Relaxed structures from a DFT study of the hcp Os(0001) / fcc Cu(111) junction

They can include metastable forms and reference structures, such as a clean host or a free molecule. Learned potentials proposed many of the starting structures, and made any amorphous part.

The stack (Cu80Os65), relaxed in r2SCAN under constraints:
145
Lattice="9.9933 0 0 -4.9966 8.6545 0 0 0 33" pbc="T T F"
Os 5.765 0.222 6.5
Os 3.075 0.888 6.5
Os 0.384 1.553 6.5
Os 7.687 2.219 6.5
Os 4.997 2.885 6.5
Os 2.306 3.551 6.5
Os -0.384 4.216 6.5
Os 6.918 4.882 6.5
Os 4.228 5.548 6.5
Os 1.537 6.213 6.5
Os -1.153 6.879 6.5
Os -3.844 7.545 6.5
Os 3.459 8.211 6.5
Os 0 0 8.645
Os 7.303 0.666 8.645
Os 4.612 1.331 8.645
Os 1.922 1.997 8.645
Os -0.769 2.663 8.645
Os 6.534 3.329 8.645
Os 3.844 3.994 8.645
Os 1.153 4.66 8.645
Os -1.537 5.326 8.645
Os 5.765 5.992 8.645
Os 3.075 6.657 8.645
Os 0.384 7.323 8.645
Os -2.306 7.989 8.645
Os 5.767 0.215 10.797
Os 3.081 0.888 10.799
Os 0.386 1.556 10.79
Os 7.685 2.219 10.791
Os 4.997 2.884 10.798
Os 2.304 3.551 10.797
Os -0.392 4.219 10.795
Os 6.915 4.888 10.799
Os 4.228 5.55 10.798
Os 1.533 6.21 10.799
Os -1.154 6.881 10.799
Os -3.839 7.552 10.796
Os 3.459 8.21 10.791
Os 0 0.007 12.94
Os 7.309 0.663 12.941
Os 1.928 1.995 12.947
Os -0.772 2.662 12.939
Os 6.537 3.335 12.946
Os 3.845 3.995 12.946
Os 3.07 6.656 12.947
Os 4.63 1.327 12.955
Os 1.141 4.649 12.953
Os -1.546 5.33 12.966
Os 5.763 6.009 12.953
Os 0.385 7.314 12.97
Os -2.299 7.998 12.969
Os 5.809 0.185 15.037
Os 3.107 0.934 15.04
Os 0.388 1.58 15.023
Os 7.672 2.21 15.023
Os 4.998 2.892 15.033
Os 2.311 3.555 15.034
Os -0.438 4.203 15.035
Os 6.868 4.89 15.04
Os 4.224 5.545 15.033
Os 1.554 6.17 15.04
Os -1.16 6.881 15.034
Os -3.835 7.598 15.036
Os 3.48 8.198 15.025
Cu 0.088 0.303 17.231
Cu 7.574 0.499 17.232
Cu -1.012 2.565 17.222
Cu 1.386 2.538 17.271
Cu 3.776 2.556 17.269
Cu 6.379 2.581 17.27
Cu 5.186 4.648 17.262
Cu -2.163 4.67 17.35
Cu 0.297 4.84 17.342
Cu 2.686 4.814 17.262
Cu 3.888 6.89 17.274
Cu 2.495 0.257 17.37
Cu 4.961 0.474 17.366
Cu -3.561 6.699 17.353
Cu 1.363 7.088 17.365
Cu -1.085 6.891 17.51
Cu 8.886 1.118 19.34
Cu 1.353 1.127 19.392
Cu 3.828 1.125 19.426
Cu 6.372 1.112 19.377
Cu 7.641 3.244 19.382
Cu 0.138 3.297 19.368
Cu 2.616 3.309 19.37
Cu 5.118 3.252 19.369
Cu 3.921 5.446 19.37
Cu 6.41 5.387 19.416
Cu 1.425 5.492 19.416
Cu 2.673 7.636 19.392
Cu 5.158 7.597 19.374
Cu -1.081 5.428 19.477
Cu -2.377 7.589 19.483
Cu 0.146 7.639 19.486
Cu 0.131 1.847 21.471
Cu 5.131 1.836 21.477
Cu 7.636 1.83 21.469
Cu 2.623 1.855 21.485
Cu -1.112 3.99 21.493
Cu 1.386 4.013 21.474
Cu 3.887 4.006 21.466
Cu 6.383 3.985 21.48
Cu -2.359 6.157 21.513
Cu 0.15 6.17 21.513
Cu 2.657 6.175 21.482
Cu 5.146 6.166 21.475
Cu -3.616 8.341 21.497
Cu -1.116 8.338 21.516
Cu 1.405 8.336 21.498
Cu 3.901 8.337 21.471
Cu 0.14 0.401 23.561
Cu 2.639 0.401 23.561
Cu 5.137 0.401 23.561
Cu 7.635 0.401 23.561
Cu -1.109 2.565 23.561
Cu 1.39 2.565 23.561
Cu 3.888 2.565 23.561
Cu 6.386 2.565 23.561
Cu -2.358 4.728 23.561
Cu 0.14 4.728 23.561
Cu 2.639 4.728 23.561
Cu 5.137 4.728 23.561
Cu -3.607 6.892 23.561
Cu -1.109 6.892 23.561
Cu 1.39 6.892 23.561
Cu 3.888 6.892 23.561
Cu 1.39 1.122 25.643
Cu 3.888 1.122 25.643
Cu 6.386 1.122 25.643
Cu 8.885 1.122 25.643
Cu 0.14 3.286 25.643
Cu 2.639 3.286 25.643
Cu 5.137 3.286 25.643
Cu 7.635 3.286 25.643
Cu -1.109 5.449 25.643
Cu 1.39 5.449 25.643
Cu 3.888 5.449 25.643
Cu 6.386 5.449 25.643
Cu -2.358 7.613 25.643
Cu 0.14 7.613 25.643
Cu 2.639 7.613 25.643
Cu 5.137 7.613 25.643

The stack (Cu80Os65), relaxed in r2SCAN under constraints:
145
Lattice="9.9933 0 0 -4.9966 8.6545 0 0 0 33" pbc="T T F"
Os 5.765 0.222 6.5
Os 3.075 0.888 6.5
Os 0.384 1.553 6.5
Os 7.687 2.219 6.5
Os 4.997 2.885 6.5
Os 2.306 3.551 6.5
Os -0.384 4.216 6.5
Os 6.918 4.882 6.5
Os 4.228 5.548 6.5
Os 1.537 6.213 6.5
Os -1.153 6.879 6.5
Os -3.844 7.545 6.5
Os 3.459 8.211 6.5
Os 0 0 8.645
Os 7.303 0.666 8.645
Os 4.612 1.331 8.645
Os 1.922 1.997 8.645
Os -0.769 2.663 8.645
Os 6.534 3.329 8.645
Os 3.844 3.994 8.645
Os 1.153 4.66 8.645
Os -1.537 5.326 8.645
Os 5.765 5.992 8.645
Os 3.075 6.657 8.645
Os 0.384 7.323 8.645
Os -2.306 7.989 8.645
Os 5.763 0.219 10.797
Os 3.075 0.885 10.798
Os 0.39 1.559 10.797
Os 7.689 2.22 10.789
Os 4.997 2.879 10.793
Os 2.311 3.549 10.799
Os -0.384 4.219 10.793
Os 6.915 4.885 10.791
Os 4.227 5.549 10.797
Os 1.536 6.214 10.799
Os -1.161 6.88 10.797
Os -3.848 7.551 10.799
Os 3.461 8.215 10.798
Os 7.3 0.671 12.943
Os -0.766 2.669 12.944
Os 6.537 3.328 12.936
Os 3.858 3.992 12.948
Os 1.159 4.656 12.948
Os -1.543 5.321 12.943
Os 5.763 5.998 12.95
Os 3.076 6.664 12.947
Os -0.002 0.019 12.961
Os 4.616 1.324 12.959
Os 1.935 1.997 12.97
Os 0.373 7.315 12.953
Os -2.315 7.986 12.971
Os 5.79 0.183 15.037
Os 3.1 0.868 15.036
Os 0.401 1.619 15.039
Os 7.7 2.228 15.022
Os 5.027 2.854 15.032
Os 2.336 3.574 15.037
Os -0.379 4.244 15.03
Os 6.888 4.877 15.023
Os 4.213 5.551 15.035
Os 1.541 6.213 15.03
Os -1.186 6.858 15.039
Os -3.901 7.548 15.039
Os 3.452 8.224 15.035
Cu -0.894 3.051 17.248
Cu 6.636 3.21 17.218
Cu 2.84 5.319 17.247
Cu 7.888 0.946 17.268
Cu 5.336 1.177 17.31
Cu 1.49 3.099 17.348
Cu 4.003 3.242 17.31
Cu -1.964 5.349 17.257
Cu 5.491 5.32 17.273
Cu 0.414 5.369 17.269
Cu 4.24 7.361 17.288
Cu 1.704 7.543 17.255
Cu 0.395 0.814 17.397
Cu -3.157 7.462 17.411
Cu -0.723 7.657 17.365
Cu 2.839 1.064 17.493
Cu 9.115 0.249 19.414
Cu 6.623 0.294 19.367
Cu 0.379 2.405 19.421
Cu 7.878 2.433 19.358
Cu 5.388 2.503 19.386
Cu -0.813 4.578 19.36
Cu 1.66 4.609 19.379
Cu 6.69 4.624 19.361
Cu 4.163 4.653 19.371
Cu -2.024 6.761 19.439
Cu 0.436 6.77 19.392
Cu 2.904 6.774 19.365
Cu 5.433 6.773 19.405
Cu 1.655 0.264 19.496
Cu 4.163 0.317 19.464
Cu 2.887 2.488 19.466
Cu -0.855 1.719 21.484
Cu 1.656 1.728 21.513
Cu 4.161 1.739 21.504
Cu 6.646 1.728 21.467
Cu -2.083 3.883 21.462
Cu 0.416 3.882 21.476
Cu 2.916 3.908 21.493
Cu 5.413 3.905 21.47
Cu -0.822 6.035 21.487
Cu 1.665 6.05 21.478
Cu -3.327 6.051 21.483
Cu 4.158 6.062 21.476
Cu -4.599 8.212 21.506
Cu -2.08 8.209 21.516
Cu 0.413 8.21 21.491
Cu 2.891 8.213 21.479
Cu 0.411 1.002 23.561
Cu 2.909 1.002 23.561
Cu 5.408 1.002 23.561
Cu 7.906 1.002 23.561
Cu -0.838 3.165 23.561
Cu 1.66 3.165 23.561
Cu 4.159 3.165 23.561
Cu 6.657 3.165 23.561
Cu -2.087 5.329 23.561
Cu 0.411 5.329 23.561
Cu 2.909 5.329 23.561
Cu 5.408 5.329 23.561
Cu -3.336 7.493 23.561
Cu -0.838 7.493 23.561
Cu 1.66 7.493 23.561
Cu 4.159 7.493 23.561
Cu 1.66 0.281 25.643
Cu 4.159 0.281 25.643
Cu 6.657 0.281 25.643
Cu 9.155 0.281 25.643
Cu 0.411 2.444 25.643
Cu 2.909 2.444 25.643
Cu 5.408 2.444 25.643
Cu 7.906 2.444 25.643
Cu -0.838 4.608 25.643
Cu 1.66 4.608 25.643
Cu 4.159 4.608 25.643
Cu 6.657 4.608 25.643
Cu -2.087 6.771 25.643
Cu 0.411 6.771 25.643
Cu 2.909 6.771 25.643
Cu 5.408 6.771 25.643

The stack (Cu80Os65), relaxed in r2SCAN under constraints:
145
Lattice="9.9933 0 0 -4.9966 8.6545 0 0 0 33" pbc="T T F"
Os 5.765 0.222 6.5
Os 3.075 0.888 6.5
Os 0.384 1.553 6.5
Os 7.687 2.219 6.5
Os 4.997 2.885 6.5
Os 2.306 3.551 6.5
Os -0.384 4.216 6.5
Os 6.918 4.882 6.5
Os 4.228 5.548 6.5
Os 1.537 6.213 6.5
Os -1.153 6.879 6.5
Os -3.844 7.545 6.5
Os 3.459 8.211 6.5
Os 0 0 8.645
Os 7.303 0.666 8.645
Os 4.612 1.331 8.645
Os 1.922 1.997 8.645
Os -0.769 2.663 8.645
Os 6.534 3.329 8.645
Os 3.844 3.994 8.645
Os 1.153 4.66 8.645
Os -1.537 5.326 8.645
Os 5.765 5.992 8.645
Os 3.075 6.657 8.645
Os 0.384 7.323 8.645
Os -2.306 7.989 8.645
Os 5.76 0.226 10.799
Os 3.077 0.894 10.798
Os 0.383 1.552 10.795
Os 7.687 2.213 10.798
Os 5.002 2.888 10.798
Os 2.31 3.554 10.79
Os -0.385 4.213 10.791
Os 6.921 4.879 10.798
Os 4.229 5.549 10.796
Os 1.532 6.217 10.791
Os -1.155 6.883 10.797
Os -3.844 7.546 10.799
Os 3.453 8.21 10.799
Os 1.919 2.007 12.943
Os -0.765 2.658 12.95
Os 3.849 3.998 12.949
Os 1.153 4.661 12.935
Os -1.528 5.326 12.943
Os 5.772 5.988 12.948
Os 3.068 6.65 12.945
Os -2.306 8.001 12.949
Os 4.989 8.651 12.949
Os 7.293 0.658 12.971
Os 4.612 1.347 12.969
Os 6.55 3.324 12.967
Os 0.378 7.327 12.953
Os 5.714 0.215 15.038
Os 3.064 0.917 15.037
Os 0.404 1.53 15.034
Os 7.73 2.179 15.04
Os 5.02 2.945 15.039
Os 2.317 3.579 15.022
Os -0.37 4.196 15.024
Os 6.943 4.888 15.036
Os 4.238 5.572 15.035
Os 1.501 6.21 15.026
Os -1.187 6.881 15.035
Os -3.844 7.546 15.029
Os 3.45 8.184 15.038
Cu 1.116 4.629 17.211
Cu 3.701 0.134 17.336
Cu 1.145 0.294 17.26
Cu 8.666 0.474 17.348
Cu 2.322 2.352 17.268
Cu -0.222 2.594 17.269
Cu 3.535 4.518 17.269
Cu 5.921 4.608 17.319
Cu -1.485 4.693 17.276
Cu -2.665 6.751 17.25
Cu 0.009 6.774 17.282
Cu 2.481 6.846 17.285
Cu 4.855 6.846 17.254
Cu 4.778 2.304 17.428
Cu 7.226 2.574 17.44
Cu 6.242 0.318 17.461
Cu 1.061 1.742 19.362
Cu 3.56 1.7 19.439
Cu 8.585 1.786 19.433
Cu -0.157 3.948 19.364
Cu 2.334 3.876 19.363
Cu 4.828 3.879 19.42
Cu 7.334 3.962 19.438
Cu 3.632 6.04 19.364
Cu -1.376 6.106 19.362
Cu 1.151 6.067 19.371
Cu 6.102 6.079 19.372
Cu -2.653 8.225 19.379
Cu -0.113 8.222 19.438
Cu 4.86 8.234 19.382
Cu 6.093 1.745 19.5
Cu 2.409 8.225 19.454
Cu -0.15 1.018 21.48
Cu 2.332 1.016 21.486
Cu 4.843 1.016 21.513
Cu 7.358 1.017 21.514
Cu -1.391 3.199 21.49
Cu 1.095 3.184 21.463
Cu 3.593 3.178 21.487
Cu 6.103 3.194 21.511
Cu 2.363 5.337 21.465
Cu 4.86 5.344 21.478
Cu -2.635 5.368 21.485
Cu -0.137 5.357 21.464
Cu -3.892 7.511 21.478
Cu -1.395 7.517 21.482
Cu 1.117 7.503 21.494
Cu 3.619 7.494 21.49
Cu 1.106 0.296 23.561
Cu 3.605 0.296 23.561
Cu 6.103 0.296 23.561
Cu 8.601 0.296 23.561
Cu -0.143 2.46 23.561
Cu 2.355 2.46 23.561
Cu 4.854 2.46 23.561
Cu 7.352 2.46 23.561
Cu -1.392 4.624 23.561
Cu 1.106 4.624 23.561
Cu 3.605 4.624 23.561
Cu 6.103 4.624 23.561
Cu -2.641 6.787 23.561
Cu -0.143 6.787 23.561
Cu 2.355 6.787 23.561
Cu 4.854 6.787 23.561
Cu 1.106 1.739 25.643
Cu 3.605 1.739 25.643
Cu 6.103 1.739 25.643
Cu 8.601 1.739 25.643
Cu -0.143 3.902 25.643
Cu 2.355 3.902 25.643
Cu 4.854 3.902 25.643
Cu 7.352 3.902 25.643
Cu -1.392 6.066 25.643
Cu 1.106 6.066 25.643
Cu 3.605 6.066 25.643
Cu 6.103 6.066 25.643
Cu -2.641 8.23 25.643
Cu -0.143 8.23 25.643
Cu 2.355 8.23 25.643
Cu 4.854 8.23 25.643

The stack (Cu80Os65), relaxed in r2SCAN under constraints:
145
Lattice="9.9933 0 0 -4.9966 8.6545 0 0 0 33" pbc="T T F"
Os 5.765 0.222 6.5
Os 3.075 0.888 6.5
Os 0.384 1.553 6.5
Os 7.687 2.219 6.5
Os 4.997 2.885 6.5
Os 2.306 3.551 6.5
Os -0.384 4.216 6.5
Os 6.918 4.882 6.5
Os 4.228 5.548 6.5
Os 1.537 6.213 6.5
Os -1.153 6.879 6.5
Os -3.844 7.545 6.5
Os 3.459 8.211 6.5
Os 0 0 8.645
Os 7.303 0.666 8.645
Os 4.612 1.331 8.645
Os 1.922 1.997 8.645
Os -0.769 2.663 8.645
Os 6.534 3.329 8.645
Os 3.844 3.994 8.645
Os 1.153 4.66 8.645
Os -1.537 5.326 8.645
Os 5.765 5.992 8.645
Os 3.075 6.657 8.645
Os 0.384 7.323 8.645
Os -2.306 7.989 8.645
Os 5.766 0.224 10.798
Os 3.071 0.883 10.798
Os 0.385 1.554 10.799
Os 7.693 2.225 10.796
Os 4.997 2.884 10.79
Os 2.308 3.544 10.796
Os -0.379 4.216 10.798
Os 6.919 4.885 10.791
Os 4.225 5.549 10.791
Os 1.538 6.213 10.798
Os -1.155 6.879 10.798
Os -3.852 7.547 10.796
Os 3.456 8.217 10.799
Os 4.608 1.33 12.946
Os 6.535 3.334 12.94
Os 3.849 3.992 12.939
Os -1.533 5.322 12.946
Os 5.761 5.989 12.941
Os 3.075 6.664 12.947
Os 0.384 7.324 12.946
Os 9.985 0.004 12.97
Os 7.3 0.684 12.954
Os 1.926 1.988 12.967
Os -0.76 2.669 12.967
Os 1.17 4.655 12.952
Os -2.319 7.978 12.955
Os 5.763 0.22 15.034
Os 3.098 0.841 15.04
Os 0.39 1.557 15.033
Os 7.7 2.277 15.036
Os 5.015 2.875 15.023
Os 2.347 3.517 15.036
Os -0.354 4.257 15.04
Os 6.918 4.905 15.025
Os 4.204 5.54 15.024
Os 1.533 6.22 15.033
Os -1.149 6.878 15.033
Os -3.897 7.527 15.038
Os 3.408 8.22 15.04
Cu 6.549 3.615 17.223
Cu 4.048 3.796 17.224
Cu 5.469 5.875 17.23
Cu 7.866 1.35 17.349
Cu 5.332 1.546 17.267
Cu 1.417 3.773 17.343
Cu -2.13 5.872 17.269
Cu 0.261 5.869 17.259
Cu 2.865 5.873 17.269
Cu 1.661 7.943 17.263
Cu -0.846 8.128 17.265
Cu 2.799 1.744 17.358
Cu -1.049 3.574 17.351
Cu 4.293 7.965 17.367
Cu -3.243 8.161 17.36
Cu 0.337 1.539 17.507
Cu 5.346 4.424 19.339
Cu 7.871 0.041 19.422
Cu 2.891 0.148 19.426
Cu 5.387 0.098 19.371
Cu 4.128 2.286 19.387
Cu 6.612 2.251 19.373
Cu -2.186 4.441 19.384
Cu 0.289 4.435 19.417
Cu 2.83 4.414 19.37
Cu 4.107 6.547 19.391
Cu -3.393 6.61 19.377
Cu -0.912 6.62 19.371
Cu 1.586 6.557 19.37
Cu 0.377 0.085 19.486
Cu -0.926 2.25 19.481
Cu 1.597 2.29 19.48
Cu 0.351 1.539 21.524
Cu 2.861 1.55 21.506
Cu 5.35 1.538 21.476
Cu 7.834 1.525 21.502
Cu -0.91 3.708 21.504
Cu 1.596 3.72 21.501
Cu 4.1 3.711 21.471
Cu 6.591 3.698 21.471
Cu -2.144 5.868 21.476
Cu 0.346 5.874 21.482
Cu 2.849 5.865 21.475
Cu 5.358 5.861 21.473
Cu -3.376 8.025 21.504
Cu -0.886 8.033 21.484
Cu 1.599 8.02 21.482
Cu 4.103 8.014 21.506
Cu 1.602 0.816 23.563
Cu 4.101 0.816 23.563
Cu 6.599 0.816 23.563
Cu 9.097 0.816 23.563
Cu 0.353 2.979 23.563
Cu 2.852 2.979 23.563
Cu 5.35 2.979 23.563
Cu 7.848 2.979 23.563
Cu -0.896 5.143 23.563
Cu 1.602 5.143 23.563
Cu 4.101 5.143 23.563
Cu 6.599 5.143 23.563
Cu -2.145 7.307 23.563
Cu 0.353 7.307 23.563
Cu 2.852 7.307 23.563
Cu 5.35 7.307 23.563
Cu 0.353 0.095 25.645
Cu 2.852 0.095 25.645
Cu 5.35 0.095 25.645
Cu 7.848 0.095 25.645
Cu -0.896 2.258 25.645
Cu 1.602 2.258 25.645
Cu 4.101 2.258 25.645
Cu 6.599 2.258 25.645
Cu -2.145 4.422 25.645
Cu 0.353 4.422 25.645
Cu 2.852 4.422 25.645
Cu 5.35 4.422 25.645
Cu -3.394 6.585 25.645
Cu -0.896 6.585 25.645
Cu 1.602 6.585 25.645
Cu 4.101 6.585 25.645

The stack (Cu79Os65), relaxed in r2SCAN under constraints:
144
Lattice="9.9933 0 0 -4.9966 8.6545 0 0 0 33" pbc="T T F"
Os 5.765 0.222 6.5
Os 3.075 0.888 6.5
Os 0.384 1.553 6.5
Os 7.687 2.219 6.5
Os 4.997 2.885 6.5
Os 2.306 3.551 6.5
Os -0.384 4.216 6.5
Os 6.918 4.882 6.5
Os 4.228 5.548 6.5
Os 1.537 6.213 6.5
Os -1.153 6.879 6.5
Os -3.844 7.545 6.5
Os 3.459 8.211 6.5
Os 0 0 8.645
Os 7.303 0.666 8.645
Os 4.612 1.331 8.645
Os 1.922 1.997 8.645
Os -0.769 2.663 8.645
Os 6.534 3.329 8.645
Os 3.844 3.994 8.645
Os 1.153 4.66 8.645
Os -1.537 5.326 8.645
Os 5.765 5.992 8.645
Os 3.075 6.657 8.645
Os 0.384 7.323 8.645
Os -2.306 7.989 8.645
Os 5.767 0.225 10.788
Os 3.072 0.889 10.788
Os 0.385 1.553 10.797
Os 7.685 2.219 10.797
Os 4.986 2.891 10.798
Os 2.307 3.559 10.801
Os -0.385 4.219 10.797
Os 6.911 4.881 10.801
Os 4.228 5.549 10.803
Os 1.547 6.221 10.797
Os -1.152 6.878 10.788
Os -3.843 7.534 10.798
Os 3.464 8.207 10.8
Os 7.306 0.66 12.942
Os 4.607 1.33 12.934
Os 1.927 2.004 12.942
Os -0.768 2.664 12.938
Os -1.543 5.327 12.942
Os 0.386 7.33 12.933
Os -2.301 7.986 12.934
Os 6.521 3.319 12.954
Os 3.837 4.008 12.988
Os 1.151 4.678 12.953
Os 5.759 5.98 12.988
Os 3.091 6.658 12.987
Os -4.98 8.649 12.954
Os 5.758 0.246 15.015
Os 3.058 0.872 15.016
Os 0.386 1.566 15.024
Os 7.696 2.214 15.024
Os 4.947 2.87 15.039
Os 2.25 3.566 15.042
Os -0.393 4.214 15.024
Os 6.937 4.829 15.043
Os 1.549 6.266 15.038
Os -1.128 6.875 15.015
Os -3.804 7.514 15.039
Os 3.498 8.256 15.043
Os 4.229 5.551 15.105
Cu 1.746 1.232 17.248
Cu 4.336 1.229 17.223
Cu 6.737 1.183 17.247
Cu 9.122 1.21 17.24
Cu 0.527 3.287 17.24
Cu -1.974 3.467 17.243
Cu -0.806 5.548 17.248
Cu 0.444 7.6 17.221
Cu -2.091 7.785 17.223
Cu 3.221 3.384 17.32
Cu 5.629 3.527 17.336
Cu 1.776 5.322 17.327
Cu 6.578 5.747 17.322
Cu 2.87 7.469 17.316
Cu 5.265 7.765 17.333
Cu 0.479 0.535 19.35
Cu 2.998 0.525 19.331
Cu 5.493 0.462 19.331
Cu 7.977 0.451 19.332
Cu -0.771 2.658 19.33
Cu 1.763 2.681 19.333
Cu -2.058 4.842 19.335
Cu 0.444 4.8 19.348
Cu -0.806 6.988 19.331
Cu 6.761 2.639 19.35
Cu 4.292 2.654 19.377
Cu 3.002 4.812 19.385
Cu 5.472 4.848 19.393
Cu 1.693 6.93 19.374
Cu -3.297 7.044 19.377
Cu 4.206 6.968 19.391
Cu 0.486 1.949 21.429
Cu 2.986 1.942 21.433
Cu 5.491 1.92 21.441
Cu 7.983 1.924 21.429
Cu -0.784 4.098 21.429
Cu 1.72 4.103 21.441
Cu 6.728 4.089 21.444
Cu -2.028 6.266 21.434
Cu 0.46 6.258 21.44
Cu -3.261 8.446 21.44
Cu -0.769 8.426 21.423
Cu 1.731 8.415 21.433
Cu 4.235 8.433 21.443
Cu 4.232 4.096 21.452
Cu 2.973 6.26 21.451
Cu 5.477 6.269 21.453
Cu 1.73 1.212 23.514
Cu 4.229 1.212 23.514
Cu 6.727 1.212 23.514
Cu 9.225 1.212 23.514
Cu 0.481 3.376 23.514
Cu 2.979 3.376 23.514
Cu 5.478 3.376 23.514
Cu 7.976 3.376 23.514
Cu -0.768 5.54 23.514
Cu 1.73 5.54 23.514
Cu 4.229 5.54 23.514
Cu 6.727 5.54 23.514
Cu -2.017 7.703 23.514
Cu 0.481 7.703 23.514
Cu 2.979 7.703 23.514
Cu 5.478 7.703 23.514
Cu 0.481 0.491 25.596
Cu 2.979 0.491 25.596
Cu 5.478 0.491 25.596
Cu 7.976 0.491 25.596
Cu -0.768 2.655 25.596
Cu 1.73 2.655 25.596
Cu 4.229 2.655 25.596
Cu 6.727 2.655 25.596
Cu -2.017 4.818 25.596
Cu 0.481 4.818 25.596
Cu 2.979 4.818 25.596
Cu 5.478 4.818 25.596
Cu -3.266 6.982 25.596
Cu -0.768 6.982 25.596
Cu 1.73 6.982 25.596
Cu 4.228 6.982 25.596

The stack (Cu77Os65), relaxed in r2SCAN under constraints:
142
Lattice="9.9933 0 0 -4.9966 8.6545 0 0 0 33" pbc="T T F"
Os 5.765 0.222 6.5
Os 3.075 0.888 6.5
Os 0.384 1.553 6.5
Os 7.687 2.219 6.5
Os 4.997 2.885 6.5
Os 2.306 3.551 6.5
Os -0.384 4.216 6.5
Os 6.918 4.882 6.5
Os 4.228 5.548 6.5
Os 1.537 6.213 6.5
Os -1.153 6.879 6.5
Os -3.844 7.545 6.5
Os 3.459 8.211 6.5
Os 0 0 8.645
Os 7.303 0.666 8.645
Os 4.612 1.331 8.645
Os 1.922 1.997 8.645
Os -0.769 2.663 8.645
Os 6.534 3.329 8.645
Os 3.844 3.994 8.645
Os 1.153 4.66 8.645
Os -1.537 5.326 8.645
Os 5.765 5.992 8.645
Os 3.075 6.657 8.645
Os 0.384 7.323 8.645
Os -2.306 7.989 8.645
Os 5.762 0.223 10.794
Os 3.074 0.888 10.794
Os 0.384 1.555 10.792
Os 7.685 2.22 10.793
Os 4.993 2.885 10.794
Os 2.306 3.555 10.794
Os -0.383 4.22 10.794
Os 6.919 4.881 10.794
Os 4.23 5.548 10.795
Os 1.538 6.217 10.794
Os -1.153 6.88 10.795
Os -3.842 7.543 10.794
Os 3.46 8.211 10.793
Os 7.301 0.665 12.947
Os 1.92 2.002 12.948
Os -0.769 2.665 12.943
Os -4.993 8.653 12.945
Os 4.606 1.334 12.958
Os 6.529 3.324 12.952
Os 3.844 3.997 12.958
Os 1.156 4.669 12.955
Os -1.535 5.323 12.957
Os 5.771 5.985 12.957
Os 3.083 6.657 12.954
Os 0.387 7.327 12.961
Os -2.308 7.988 12.958
Os 5.764 0.235 15.041
Os 3.05 0.893 15.039
Os 0.379 1.562 15.026
Os 7.687 2.212 15.028
Os 4.986 2.879 15.048
Os 2.29 3.559 15.038
Os -0.378 4.213 15.037
Os 6.93 4.857 15.042
Os 4.243 5.557 15.047
Os 1.554 6.235 15.042
Os -1.151 6.878 15.037
Os -3.846 7.54 15.04
Os 3.472 8.219 15.029
Cu 0.065 0.052 17.148
Cu 7.334 0.62 17.149
Cu -0.818 2.649 17.147
Cu 3.765 4.027 17.111
Cu 1.132 4.812 17.149
Cu -1.468 5.299 17.148
Cu 0.37 7.387 17.146
Cu -2.314 7.942 17.147
Cu 4.461 1.272 17.153
Cu 1.784 2.088 17.155
Cu 6.507 3.125 17.155
Cu 5.935 5.914 17.151
Cu 3.239 6.767 17.154
Cu 0.229 1.761 19.208
Cu 7.732 1.883 19.212
Cu -1.036 3.984 19.23
Cu 0.161 6.071 19.199
Cu -2.354 6.224 19.206
Cu -3.573 8.319 19.231
Cu -0.983 8.306 19.19
Cu 1.448 8.27 19.229
Cu 3.856 8.296 19.221
Cu 2.836 1.764 19.266
Cu 5.324 1.874 19.277
Cu 1.497 3.834 19.275
Cu 6.448 4.12 19.295
Cu 2.599 6.022 19.296
Cu 5.066 6.192 19.314
Cu 3.993 3.957 19.42
Cu 2.706 0.344 21.326
Cu 0.185 0.356 21.323
Cu 5.203 0.373 21.324
Cu 7.682 0.39 21.323
Cu -1.028 2.535 21.323
Cu 1.465 2.492 21.343
Cu 6.474 2.564 21.348
Cu -2.27 4.721 21.337
Cu 0.216 4.687 21.325
Cu -3.555 6.866 21.335
Cu -1.045 6.862 21.307
Cu 1.427 6.862 21.335
Cu 3.97 2.51 21.385
Cu 2.689 4.68 21.387
Cu 5.209 4.72 21.396
Cu 3.907 6.871 21.359
Cu 1.453 1.093 23.416
Cu 3.951 1.093 23.416
Cu 6.449 1.093 23.416
Cu 8.948 1.093 23.416
Cu 0.203 3.256 23.416
Cu 2.702 3.256 23.416
Cu 5.2 3.256 23.416
Cu 7.698 3.256 23.416
Cu -1.046 5.42 23.416
Cu 1.453 5.42 23.416
Cu 3.951 5.42 23.416
Cu 6.449 5.42 23.416
Cu -2.295 7.583 23.416
Cu 0.203 7.583 23.416
Cu 2.702 7.583 23.416
Cu 5.2 7.583 23.416
Cu 0.203 1.814 25.498
Cu 2.702 1.814 25.498
Cu 5.2 1.814 25.498
Cu 7.698 1.814 25.498
Cu -1.046 3.977 25.498
Cu 1.453 3.977 25.498
Cu 3.951 3.977 25.498
Cu 6.449 3.977 25.498
Cu -2.295 6.141 25.498
Cu 0.203 6.141 25.498
Cu 2.702 6.141 25.498
Cu 5.2 6.141 25.498
Cu -3.544 8.305 25.498
Cu -1.046 8.305 25.498
Cu 1.453 8.305 25.498
Cu 3.951 8.305 25.498
